Relaxed surfaces of Ti3NC2 (P-3m1)

Miller indices refer to the conventional cell with roughly a = 3.0 Å, c = 14.9 Å. A slab's termination, or an adsorbate's site, needn't be the most stable one. Unless it was free, the lattice is the bulk crystal's, which may come from another functional.

A (10-14) slab (16 C, 8 N and 24 Ti atoms), relaxed in r2SCAN:
48
Lattice="3.0381 0 0 0 18.233 0 0 0 21.2074" pbc="T T F"
C 0 2.972 7.33
C 0 6.059 7.304
C 0 9.139 7.301
C 0 12.227 7.35
Ti 1.519 4.541 7.435
Ti 1.519 7.593 7.415
Ti 1.519 10.65 7.428
N 0 15.246 7.442
N 0 18.151 7.424
Ti 1.519 1.51 7.49
Ti 1.519 13.683 7.526
Ti 1.519 16.709 7.581
C 1.519 1.49 9.529
C 1.519 4.547 9.515
Ti 0 6.073 9.526
C 1.519 7.602 9.494
Ti 0 9.107 9.506
C 1.519 10.667 9.491
Ti 0 12.149 9.539
N 1.519 13.697 9.503
N 1.519 16.701 9.532
Ti 0 0.02 9.601
Ti 0 3.046 9.562
Ti 0 15.184 9.598
Ti 1.519 7.593 11.646
Ti 1.519 10.619 11.607
Ti 1.519 13.689 11.609
Ti 1.519 1.532 11.702
C 0 3.037 11.713
Ti 1.519 4.566 11.682
C 0 6.092 11.692
C 0 9.149 11.678
N 0 12.171 11.675
N 0 15.175 11.704
Ti 1.519 16.723 11.668
C 0 18.206 11.716
Ti 0 12.163 13.627
Ti 0 9.129 13.717
Ti 0 15.19 13.682
Ti 0 3.046 13.792
Ti 0 6.098 13.772
N 1.519 10.721 13.784
N 1.519 13.627 13.765
Ti 0 18.222 13.779
C 1.519 1.5 13.906
C 1.519 4.581 13.903
C 1.519 7.667 13.877
C 1.519 16.645 13.858

A (10-14) slab with H added as an adsorbate (32 C, 1 H, 16 N and 48 Ti atoms), relaxed in r2SCAN with the first 48 atoms held:
97
Lattice="6.0763 0 0 0 18.233 0 0 0 21.2074" pbc="T T F"
C 0 2.972 6.08
C 3.038 2.972 6.08
C 0 6.059 6.054
C 3.038 6.059 6.054
C 0 9.139 6.051
C 3.038 9.139 6.051
C 0 12.227 6.1
C 3.038 12.227 6.1
Ti 1.519 1.51 6.24
Ti 4.557 1.51 6.24
Ti 1.519 4.541 6.185
Ti 4.557 4.541 6.185
Ti 1.519 7.593 6.165
Ti 4.557 7.593 6.165
Ti 1.519 10.65 6.178
Ti 4.557 10.65 6.178
N 0 15.246 6.192
N 3.038 15.246 6.192
N 0 18.151 6.174
N 3.038 18.151 6.174
Ti 1.519 13.683 6.276
Ti 4.557 13.683 6.276
Ti 1.519 16.709 6.331
Ti 4.557 16.709 6.331
C 1.519 7.602 8.244
C 4.557 7.602 8.244
C 1.519 10.667 8.241
C 4.557 10.667 8.241
C 1.519 1.49 8.279
C 4.557 1.49 8.279
Ti 0 3.046 8.312
Ti 3.038 3.046 8.312
C 1.519 4.547 8.265
C 4.557 4.547 8.265
Ti 0 6.073 8.276
Ti 3.038 6.073 8.276
Ti 0 9.107 8.256
Ti 3.038 9.107 8.256
Ti 0 12.149 8.289
Ti 3.038 12.149 8.289
N 1.519 13.697 8.253
N 4.557 13.697 8.253
Ti 0 15.184 8.348
Ti 3.038 15.184 8.348
N 1.519 16.701 8.282
N 4.557 16.701 8.282
Ti 0 0.02 8.351
Ti 3.038 0.02 8.351
Ti 1.519 1.516 10.437
Ti 4.557 1.522 10.448
Ti 1.519 4.567 10.431
Ti 4.557 4.563 10.435
Ti 1.519 7.609 10.383
Ti 4.557 7.602 10.393
C 0 9.153 10.426
C 3.038 9.153 10.426
Ti 1.519 10.626 10.354
Ti 4.557 10.624 10.355
N 0 12.174 10.425
N 3.038 12.174 10.425
Ti 1.519 13.687 10.358
Ti 4.557 13.686 10.358
Ti 1.519 16.718 10.414
Ti 4.557 16.721 10.413
C 3.041 3.036 10.472
C 6.074 3.036 10.472
C 3.042 6.091 10.453
C 6.073 6.091 10.453
N 0 15.172 10.455
N 3.038 15.172 10.455
C 0 18.201 10.467
C 3.038 18.201 10.467
Ti 0.001 12.169 12.377
Ti 3.037 12.169 12.377
Ti 0 15.185 12.43
Ti 3.039 15.185 12.43
Ti 0.026 3.009 12.527
Ti 3.012 3.009 12.527
Ti 0.029 6.134 12.508
Ti 3.009 6.134 12.508
Ti 3.042 9.145 12.463
Ti 6.073 9.145 12.463
N 1.519 10.723 12.536
N 4.557 10.722 12.534
N 1.519 13.627 12.517
N 4.557 13.627 12.519
Ti 3.04 18.206 12.525
Ti 6.074 18.206 12.525
C 1.519 4.585 12.647
C 1.519 7.673 12.626
C 4.557 7.682 12.627
C 1.519 16.644 12.61
C 4.557 16.644 12.609
C 1.519 1.501 12.653
C 4.557 1.49 12.654
C 4.557 4.586 12.717
H 4.557 4.473 13.831

A (10-14) slab with Cl added as an adsorbate (32 C, 1 Cl, 16 N and 48 Ti atoms), relaxed in r2SCAN with the first 48 atoms held:
97
Lattice="6.0763 0 0 0 18.233 0 0 0 21.2074" pbc="T T F"
C 0 2.972 6.08
C 3.038 2.972 6.08
C 0 6.059 6.054
C 3.038 6.059 6.054
C 0 9.139 6.051
C 3.038 9.139 6.051
C 0 12.227 6.1
C 3.038 12.227 6.1
Ti 1.519 1.51 6.24
Ti 4.557 1.51 6.24
Ti 1.519 4.541 6.185
Ti 4.557 4.541 6.185
Ti 1.519 7.593 6.165
Ti 4.557 7.593 6.165
Ti 1.519 10.65 6.178
Ti 4.557 10.65 6.178
N 0 15.246 6.192
N 3.038 15.246 6.192
N 0 18.151 6.174
N 3.038 18.151 6.174
Ti 1.519 13.683 6.276
Ti 4.557 13.683 6.276
Ti 1.519 16.709 6.331
Ti 4.557 16.709 6.331
C 1.519 7.602 8.244
C 4.557 7.602 8.244
C 1.519 10.667 8.241
C 4.557 10.667 8.241
C 1.519 1.49 8.279
C 4.557 1.49 8.279
Ti 0 3.046 8.312
Ti 3.038 3.046 8.312
C 1.519 4.547 8.265
C 4.557 4.547 8.265
Ti 0 6.073 8.276
Ti 3.038 6.073 8.276
Ti 0 9.107 8.256
Ti 3.038 9.107 8.256
Ti 0 12.149 8.289
Ti 3.038 12.149 8.289
N 1.519 13.697 8.253
N 4.557 13.697 8.253
Ti 0 15.184 8.348
Ti 3.038 15.184 8.348
N 1.519 16.701 8.282
N 4.557 16.701 8.282
Ti 0 0.02 8.351
Ti 3.038 0.02 8.351
Ti 1.519 4.568 10.433
Ti 4.557 4.568 10.433
C 0 6.092 10.441
C 3.038 6.092 10.44
Ti 1.519 7.598 10.397
Ti 4.557 7.598 10.397
C 0 9.153 10.422
C 3.038 9.152 10.43
Ti 1.535 10.637 10.371
Ti 4.541 10.637 10.371
N 0 12.174 10.433
N 3.038 12.179 10.438
Ti 1.54 13.661 10.375
Ti 4.536 13.661 10.375
Ti 1.521 16.72 10.419
Ti 4.555 16.72 10.419
Ti 1.519 1.532 10.453
Ti 4.557 1.532 10.453
C 0 3.035 10.462
C 3.038 3.035 10.462
N 0 15.17 10.455
N 3.038 15.17 10.459
C 0 18.202 10.465
C 3.038 18.203 10.468
Ti 0 12.161 12.394
Ti 0 15.184 12.427
Ti 3.038 15.176 12.442
Ti 0 3.046 12.543
Ti 3.038 3.045 12.543
Ti 0 6.103 12.522
Ti 3.038 6.099 12.522
Ti 0 9.14 12.457
Ti 3.038 9.128 12.477
N 1.504 10.705 12.508
N 4.572 10.705 12.508
N 1.505 13.636 12.474
N 4.571 13.636 12.474
Ti 0 18.218 12.53
Ti 3.038 18.217 12.53
C 1.519 4.58 12.649
C 4.557 4.58 12.649
C 1.52 7.665 12.62
C 4.556 7.665 12.62
Ti 3.038 12.151 12.648
C 1.519 16.644 12.6
C 4.558 16.644 12.6
C 1.519 1.499 12.652
C 4.557 1.499 12.652
Cl 3.038 12.217 14.958

A (10-14) slab with Cl added as an adsorbate (32 C, 1 Cl, 16 N and 48 Ti atoms), relaxed in r2SCAN with the first 48 atoms held:
97
Lattice="6.0763 0 0 0 18.233 0 0 0 21.2074" pbc="T T F"
C 0 2.972 6.08
C 3.038 2.972 6.08
C 0 6.059 6.054
C 3.038 6.059 6.054
C 0 9.139 6.051
C 3.038 9.139 6.051
C 0 12.227 6.1
C 3.038 12.227 6.1
Ti 1.519 1.51 6.24
Ti 4.557 1.51 6.24
Ti 1.519 4.541 6.185
Ti 4.557 4.541 6.185
Ti 1.519 7.593 6.165
Ti 4.557 7.593 6.165
Ti 1.519 10.65 6.178
Ti 4.557 10.65 6.178
N 0 15.246 6.192
N 3.038 15.246 6.192
N 0 18.151 6.174
N 3.038 18.151 6.174
Ti 1.519 13.683 6.276
Ti 4.557 13.683 6.276
Ti 1.519 16.709 6.331
Ti 4.557 16.709 6.331
C 1.519 7.602 8.244
C 4.557 7.602 8.244
C 1.519 10.667 8.241
C 4.557 10.667 8.241
C 1.519 1.49 8.279
C 4.557 1.49 8.279
Ti 0 3.046 8.312
Ti 3.038 3.046 8.312
C 1.519 4.547 8.265
C 4.557 4.547 8.265
Ti 0 6.073 8.276
Ti 3.038 6.073 8.276
Ti 0 9.107 8.256
Ti 3.038 9.107 8.256
Ti 0 12.149 8.289
Ti 3.038 12.149 8.289
N 1.519 13.697 8.253
N 4.557 13.697 8.253
Ti 0 15.184 8.348
Ti 3.038 15.184 8.348
N 1.519 16.701 8.282
N 4.557 16.701 8.282
Ti 0 0.02 8.351
Ti 3.038 0.02 8.351
Ti 1.519 4.566 10.432
Ti 4.557 4.565 10.432
C 0 6.09 10.439
C 3.038 6.09 10.439
Ti 1.519 7.596 10.397
Ti 4.557 7.592 10.392
C 0.003 9.147 10.423
C 3.035 9.147 10.423
Ti 1.519 10.644 10.377
Ti 4.557 10.627 10.378
Ti 1.519 13.65 10.385
Ti 4.557 13.671 10.381
Ti 1.519 16.723 10.418
Ti 4.557 16.726 10.417
Ti 1.519 1.532 10.452
Ti 4.557 1.533 10.453
C 0 3.035 10.462
C 3.038 3.035 10.462
N 0.007 12.174 10.465
N 3.031 12.174 10.465
N 0.003 15.172 10.453
N 3.035 15.172 10.453
C 0 18.204 10.466
C 3.039 18.204 10.466
N 4.557 10.653 12.42
N 4.557 13.683 12.387
Ti -0.001 15.186 12.431
Ti 3.039 15.186 12.431
Ti 0 3.045 12.543
Ti 3.038 3.045 12.543
Ti 0 6.097 12.521
Ti 3.038 6.097 12.521
Ti 3.042 9.127 12.462
Ti 6.073 9.127 12.462
Ti 3.064 12.155 12.523
Ti 6.05 12.155 12.523
N 1.519 13.63 12.537
Ti 0 18.22 12.529
Ti 3.038 18.22 12.529
C 1.519 4.578 12.649
C 4.557 4.578 12.648
C 1.519 7.656 12.615
C 4.557 7.658 12.619
N 1.519 10.714 12.562
C 4.557 16.648 12.599
C 1.519 16.652 12.596
C 1.519 1.5 12.652
C 4.557 1.501 12.652
Cl 4.557 12.204 14.794

A (10-14) slab (32 C, 16 N and 48 Ti atoms), relaxed in HSE06+D4 with the first 48 atoms held:
96
Lattice="6.0763 0 0 0 18.233 0 0 0 21.2074" pbc="T T F"
C 0 2.972 6.08
C 3.038 2.972 6.08
C 0 6.059 6.054
C 3.038 6.059 6.054
C 0 9.139 6.051
C 3.038 9.139 6.051
C 0 12.227 6.1
C 3.038 12.227 6.1
Ti 1.519 1.51 6.24
Ti 4.557 1.51 6.24
Ti 1.519 4.541 6.185
Ti 4.557 4.541 6.185
Ti 1.519 7.593 6.165
Ti 4.557 7.593 6.165
Ti 1.519 10.65 6.178
Ti 4.557 10.65 6.178
N 0 15.246 6.192
N 3.038 15.246 6.192
N 0 18.151 6.174
N 3.038 18.151 6.174
Ti 1.519 13.683 6.276
Ti 4.557 13.683 6.276
Ti 1.519 16.709 6.331
Ti 4.557 16.709 6.331
C 1.519 7.602 8.244
C 4.557 7.602 8.244
C 1.519 10.667 8.241
C 4.557 10.667 8.241
C 1.519 1.49 8.279
C 4.557 1.49 8.279
Ti 0 3.046 8.312
Ti 3.038 3.046 8.312
C 1.519 4.547 8.265
C 4.557 4.547 8.265
Ti 0 6.073 8.276
Ti 3.038 6.073 8.276
Ti 0 9.107 8.256
Ti 3.038 9.107 8.256
Ti 0 12.149 8.289
Ti 3.038 12.149 8.289
N 1.519 13.697 8.253
N 4.557 13.697 8.253
Ti 0 15.184 8.348
Ti 3.038 15.184 8.348
N 1.519 16.701 8.282
N 4.557 16.701 8.282
Ti 0 0.02 8.351
Ti 3.038 0.02 8.351
Ti 1.519 10.618 10.328
Ti 4.557 10.618 10.328
Ti 1.519 13.693 10.321
Ti 4.557 13.693 10.321
Ti 1.519 1.533 10.42
Ti 4.557 1.533 10.42
C 0 3.033 10.427
C 3.038 3.033 10.427
Ti 1.519 4.566 10.4
Ti 4.557 4.566 10.4
C 0 6.09 10.408
C 3.038 6.09 10.408
Ti 1.519 7.591 10.365
Ti 4.557 7.591 10.365
C 0 9.149 10.394
C 3.038 9.149 10.394
N 0 12.172 10.388
N 3.038 12.172 10.388
N 0 15.182 10.424
N 3.038 15.182 10.424
Ti 1.519 16.721 10.378
Ti 4.557 16.721 10.378
C 0 18.203 10.431
C 3.038 18.203 10.431
Ti 0 12.171 12.313
Ti 3.038 12.171 12.313
Ti 0 9.116 12.411
Ti 3.038 9.116 12.411
Ti 0 15.198 12.371
Ti 3.038 15.198 12.371
Ti 0 3.041 12.483
Ti 3.038 3.041 12.483
Ti 0 6.085 12.464
Ti 3.038 6.085 12.464
N 1.519 10.738 12.469
N 4.557 10.738 12.469
N 1.519 13.622 12.458
N 4.557 13.622 12.458
C 1.519 16.641 12.548
C 4.557 16.641 12.548
Ti 0 18.223 12.47
Ti 3.038 18.223 12.47
C 1.519 1.498 12.591
C 4.557 1.498 12.591
C 1.519 4.585 12.589
C 4.557 4.585 12.589
C 1.519 7.678 12.565
C 4.557 7.678 12.565

A (10-14) slab with H added as an adsorbate (32 C, 1 H, 16 N and 48 Ti atoms), relaxed in HSE06+D4 with the first 48 atoms held:
97
Lattice="6.0763 0 0 0 18.233 0 0 0 21.2074" pbc="T T F"
C 0 2.972 6.08
C 3.038 2.972 6.08
C 0 6.059 6.054
C 3.038 6.059 6.054
C 0 9.139 6.051
C 3.038 9.139 6.051
C 0 12.227 6.1
C 3.038 12.227 6.1
Ti 1.519 1.51 6.24
Ti 4.557 1.51 6.24
Ti 1.519 4.541 6.185
Ti 4.557 4.541 6.185
Ti 1.519 7.593 6.165
Ti 4.557 7.593 6.165
Ti 1.519 10.65 6.178
Ti 4.557 10.65 6.178
N 0 15.246 6.192
N 3.038 15.246 6.192
N 0 18.151 6.174
N 3.038 18.151 6.174
Ti 1.519 13.683 6.276
Ti 4.557 13.683 6.276
Ti 1.519 16.709 6.331
Ti 4.557 16.709 6.331
C 1.519 7.602 8.244
C 4.557 7.602 8.244
C 1.519 10.667 8.241
C 4.557 10.667 8.241
C 1.519 1.49 8.279
C 4.557 1.49 8.279
Ti 0 3.046 8.312
Ti 3.038 3.046 8.312
C 1.519 4.547 8.265
C 4.557 4.547 8.265
Ti 0 6.073 8.276
Ti 3.038 6.073 8.276
Ti 0 9.107 8.256
Ti 3.038 9.107 8.256
Ti 0 12.149 8.289
Ti 3.038 12.149 8.289
N 1.519 13.697 8.253
N 4.557 13.697 8.253
Ti 0 15.184 8.348
Ti 3.038 15.184 8.348
N 1.519 16.701 8.282
N 4.557 16.701 8.282
Ti 0 0.02 8.351
Ti 3.038 0.02 8.351
Ti 1.519 10.627 10.325
Ti 4.557 10.624 10.325
Ti 1.519 13.688 10.321
Ti 4.557 13.686 10.322
Ti 1.519 1.515 10.404
Ti 4.557 1.522 10.415
C 3.041 3.032 10.436
C 6.073 3.032 10.436
Ti 1.519 4.565 10.398
Ti 4.557 4.563 10.407
C 3.041 6.089 10.417
C 6.073 6.089 10.417
Ti 1.519 7.61 10.35
Ti 4.557 7.602 10.36
C 0 9.151 10.391
C 3.038 9.151 10.391
N 0 12.175 10.384
N 3.038 12.175 10.384
N 0 15.176 10.421
N 3.038 15.176 10.421
Ti 1.519 16.715 10.374
Ti 4.557 16.718 10.372
C 0 18.198 10.43
C 3.038 18.198 10.43
Ti 0.001 12.174 12.311
Ti 3.037 12.174 12.311
Ti 0.033 6.124 12.446
Ti 3.005 6.124 12.446
Ti 3.043 9.135 12.404
Ti 6.071 9.135 12.404
Ti 0 15.189 12.367
Ti 3.038 15.189 12.367
Ti 0.028 2.998 12.468
Ti 3.01 2.998 12.468
N 1.519 10.735 12.473
N 4.557 10.734 12.468
N 1.519 13.62 12.46
N 4.557 13.621 12.461
C 1.519 16.637 12.549
C 4.557 16.636 12.548
Ti 3.041 18.202 12.465
Ti 6.073 18.202 12.465
C 1.519 1.496 12.588
C 4.557 1.486 12.592
C 1.519 4.587 12.583
C 4.557 4.587 12.638
C 1.519 7.678 12.558
C 4.557 7.693 12.564
H 4.557 4.59 13.756

A (10-14) slab with Cl added as an adsorbate (32 C, 1 Cl, 16 N and 48 Ti atoms), relaxed in HSE06+D4 with the first 48 atoms held:
97
Lattice="6.0763 0 0 0 18.233 0 0 0 21.2074" pbc="T T F"
C 0 2.972 6.08
C 3.038 2.972 6.08
C 0 6.059 6.054
C 3.038 6.059 6.054
C 0 9.139 6.051
C 3.038 9.139 6.051
C 0 12.227 6.1
C 3.038 12.227 6.1
Ti 1.519 1.51 6.24
Ti 4.557 1.51 6.24
Ti 1.519 4.541 6.185
Ti 4.557 4.541 6.185
Ti 1.519 7.593 6.165
Ti 4.557 7.593 6.165
Ti 1.519 10.65 6.178
Ti 4.557 10.65 6.178
N 0 15.246 6.192
N 3.038 15.246 6.192
N 0 18.151 6.174
N 3.038 18.151 6.174
Ti 1.519 13.683 6.276
Ti 4.557 13.683 6.276
Ti 1.519 16.709 6.331
Ti 4.557 16.709 6.331
C 1.519 7.602 8.244
C 4.557 7.602 8.244
C 1.519 10.667 8.241
C 4.557 10.667 8.241
C 1.519 1.49 8.279
C 4.557 1.49 8.279
Ti 0 3.046 8.312
Ti 3.038 3.046 8.312
C 1.519 4.547 8.265
C 4.557 4.547 8.265
Ti 0 6.073 8.276
Ti 3.038 6.073 8.276
Ti 0 9.107 8.256
Ti 3.038 9.107 8.256
Ti 0 12.149 8.289
Ti 3.038 12.149 8.289
N 1.519 13.697 8.253
N 4.557 13.697 8.253
Ti 0 15.184 8.348
Ti 3.038 15.184 8.348
N 1.519 16.701 8.282
N 4.557 16.701 8.282
Ti 0 0.02 8.351
Ti 3.038 0.02 8.351
Ti 1.535 10.635 10.341
Ti 4.541 10.635 10.341
Ti 1.537 13.671 10.335
Ti 4.539 13.671 10.335
Ti 1.519 1.533 10.422
Ti 4.557 1.533 10.422
C 0 3.033 10.427
C 3.038 3.033 10.427
Ti 1.519 4.568 10.4
Ti 4.557 4.568 10.4
C 0 6.091 10.406
C 3.038 6.091 10.406
Ti 1.519 7.595 10.365
Ti 4.557 7.595 10.365
C 0 9.153 10.388
C 3.038 9.152 10.396
N 0 12.174 10.395
N 3.038 12.182 10.406
N 0 15.177 10.424
N 3.038 15.177 10.427
Ti 1.52 16.718 10.379
Ti 4.557 16.718 10.379
C 0 18.202 10.429
C 3.038 18.203 10.432
Ti 0 12.169 12.324
Ti 0 9.129 12.4
Ti 3.038 9.116 12.418
N 1.502 10.717 12.439
N 4.574 10.717 12.439
N 1.503 13.633 12.41
N 4.573 13.633 12.41
Ti 0 15.195 12.369
Ti 3.038 15.188 12.379
Ti 0 3.043 12.484
Ti 3.038 3.044 12.485
Ti 0 6.093 12.464
Ti 3.038 6.089 12.464
C 1.519 16.639 12.541
C 4.557 16.639 12.541
Ti 0 18.222 12.472
Ti 3.038 18.221 12.47
C 1.519 1.496 12.588
C 4.558 1.496 12.588
C 1.519 4.583 12.587
C 4.557 4.583 12.587
C 1.52 7.674 12.559
C 4.556 7.674 12.559
Ti 3.038 12.153 12.554
Cl 3.038 12.217 14.858
